Relaxed point defects in Y5Au2 (C2/c)

Each is one defect in a periodic cell, named by the atoms that it adds and removes. Nearby atoms may have rearranged, and its site needn't be the most stable one. Unless it was free, the lattice is the bulk crystal's, which may come from another functional.

One Y vacancy (Au16Y39), relaxed in r2SCAN:
55
Lattice="-16.7196 0 0.0401 -15.9986 6.7671 -6.9725 -15.9986 -6.7671 -6.9725" pbc="T T T"
Y -35.801 0.393 -12.543
Y -32.146 0.439 -12.15
Y -28.506 0.305 -11.825
Au -25.794 1.905 -10.88
Au -34.05 -1.379 -10.795
Y -39.098 0.797 -10.842
Y -30.807 -2.517 -10.709
Y -25.628 -0.85 -10.065
Au -30.444 1.468 -10.055
Y -34.017 2.659 -10.078
Au -38.937 -1.96 -10.026
Y -27.846 -3.828 -9.086
Y -36.164 -0.374 -9.069
Y -27.887 2.91 -9.118
Y -24.182 -3.765 -8.717
Y -24.196 3.017 -8.705
Y -32.484 -0.093 -8.616
Y -20.52 -3.741 -8.35
Y -28.863 -0.452 -8.253
Y -20.492 3.029 -8.348
Y -31.116 -4.126 -7.358
Au -26.193 -1.986 -7.381
Y -22.739 -0.784 -7.391
Au -17.931 1.488 -7.375
Au -26.315 4.745 -7.352
Y -22.715 5.965 -7.366
Au -17.783 -5.232 -7.337
Y -17.581 -2.449 -6.565
Y -25.964 -6.022 -6.538
Au -22.538 -4.818 -6.542
Au -30.959 -1.43 -6.476
Y -26.002 0.767 -6.548
Au -22.547 1.969 -6.541
Y -17.49 4.213 -6.533
Au -31.001 5.251 -6.438
Y -28.202 -3.075 -5.556
Y -28.403 3.616 -5.626
Y -19.852 0.39 -5.535
Y -24.545 -3.029 -5.21
Y -16.15 0.562 -5.2
Y -24.59 3.738 -5.228
Y -20.88 -2.975 -4.862
Y -20.873 3.792 -4.863
Y -12.471 0.255 -4.759
Y -14.777 -2.502 -3.879
Au -18.082 -1.341 -3.869
Y -23.1 0.807 -3.872
Au -9.818 1.909 -3.921
Au -22.918 -1.942 -3.033
Y -9.606 -0.837 -3.035
Au -14.48 1.458 -2.997
Y -18.048 2.621 -3.019
Y -20.162 -0.369 -2.047
Y -16.521 -0.258 -1.68
Y -12.882 -0.437 -1.273
